Relaxed structures from a DFT study of the gas-phase ligand exchange MoO2Cl2 + AlI3 → MoO2ClI + AlClI2

They can include metastable forms and fragments. Learned potentials proposed many of the starting structures.

A free molecule (1 Cl, 1 I, 1 Mo and 2 O atoms, singlet), relaxed in ωB97X-D3(BJ):
5
pbc="F F F"
Mo 0.154 -0.018 0.041
Cl -0.511 1.509 1.544
I -1.767 -0.696 -1.528
O 1.403 0.578 -0.87
O 0.72 -1.372 0.812

The products' complex (1 Al, 2 Cl, 3 I, 1 Mo and 2 O atoms, singlet), relaxed in ωB97X-D3(BJ):
9
pbc="F F F"
Mo -0.018 -1.37 -0.454
Cl -1.745 0.698 0.486
Cl -1.667 -1.535 -1.941
O 0.938 0.084 -0.452
O 1.027 -2.495 -1.029
Al 0.221 1.617 0.319
I 1.314 1.847 2.5
I -0.395 -2.267 1.897
I 0.324 3.421 -1.326

The reactants' complex (1 Al, 2 Cl, 3 I, 1 Mo and 2 O atoms, singlet), relaxed in ωB97X-D3(BJ):
9
pbc="F F F"
Mo -1.143 0.307 -0.848
Cl -2.578 1.229 0.581
Cl -1.561 -1.681 -1.76
O -1.433 1.257 -2.155
O 0.53 0.626 -0.521
Al 1.471 -0.2 0.861
I 3.151 -1.62 -0.21
I 2.121 1.577 2.411
I -0.558 -1.495 1.643

An intermediate (1 Al, 2 Cl, 3 I, 1 Mo and 2 O atoms, singlet), relaxed in ωB97X-D3(BJ):
9
pbc="F F F"
Mo 1.282 0.319 1.015
Cl -0.875 -1.179 0.717
Cl 1.275 -0.76 3.007
O 2.246 -0.501 -0.041
O 2.136 1.685 1.419
Al -1.52 -0.296 -1.194
I -3.919 0.135 -1.26
I -0.361 -1.318 -3.079
I -0.264 1.915 -0.583
